Relaxed point defects in PtV2Ni2 (Immm)

Each is one defect in a periodic cell, named by the atoms that it adds and removes. Nearby atoms may have rearranged, and its site needn't be the most stable one. Unless it was free, the lattice is the bulk crystal's, which may come from another functional.

One Ni vacancy (Ni23Pt12V24, net moment 0.3 μB), relaxed in r2SCAN:
59
Lattice="-3.925 -5.4645 -6.5361 -7.8499 -10.9289 0 -10.4773 0.0077 0" pbc="T T T"
Pt -14.393 -12.762 -6.53
Pt -11.779 -12.774 -6.523
Pt -14.398 -9.076 -6.523
Pt -11.784 -9.088 -6.53
Pt -11.785 -5.457 -6.521
Pt -6.542 -5.465 -6.521
V -18.317 -14.552 -5.064
V -15.721 -14.558 -5.068
V -15.679 -10.914 -5.05
V -13.089 -10.925 -5.06
V -10.498 -10.936 -5.05
V -7.85 -10.929 -5.082
V -10.456 -7.292 -5.068
V -7.86 -7.298 -5.064
V -20.931 -14.597 -5.044
V -13.085 -14.62 -5.028
V -5.246 -7.253 -5.044
V -13.092 -7.231 -5.028
Ni -11.782 -12.77 -3.862
Ni -17.011 -12.725 -3.872
Ni -14.4 -12.739 -3.872
Ni -9.155 -12.731 -3.877
Ni -17.022 -9.119 -3.877
Ni -14.395 -9.08 -3.862
Ni -11.777 -9.111 -3.872
Ni -9.166 -9.126 -3.872
Ni -11.758 -5.455 -3.851
Ni -9.164 -5.461 -3.871
Ni -6.569 -5.466 -3.851
Ni -15.696 -10.916 -2.654
Ni -13.089 -10.925 -2.665
Ni -10.481 -10.934 -2.654
Ni -7.85 -10.929 -2.681
Ni -13.075 -7.274 -2.678
Ni -10.463 -7.291 -2.667
Ni -7.862 -7.301 -2.664
Ni -5.246 -7.289 -2.686
Ni -13.081 -3.633 -2.686
Ni -10.465 -3.62 -2.664
Ni -7.864 -3.63 -2.667
Ni -5.252 -3.647 -2.678
V -3.925 -5.464 -1.662
V -17.013 -9.099 -1.475
V -14.392 -9.089 -1.462
V -11.787 -9.102 -1.473
V -9.166 -9.115 -1.474
V -11.749 -5.451 -1.472
V -9.164 -5.461 -1.467
V -6.578 -5.471 -1.472
V -9.161 -1.807 -1.474
V -6.541 -1.819 -1.473
V -3.935 -1.832 -1.462
V -1.314 -1.822 -1.475
Pt -7.85 -10.929 -0.018
Pt -5.234 -7.263 -0.006
Pt -13.092 -7.234 -0.009
Pt -13.093 -3.659 -0.006
Pt -5.235 -3.688 -0.009
Pt -5.239 0.004 -0.001
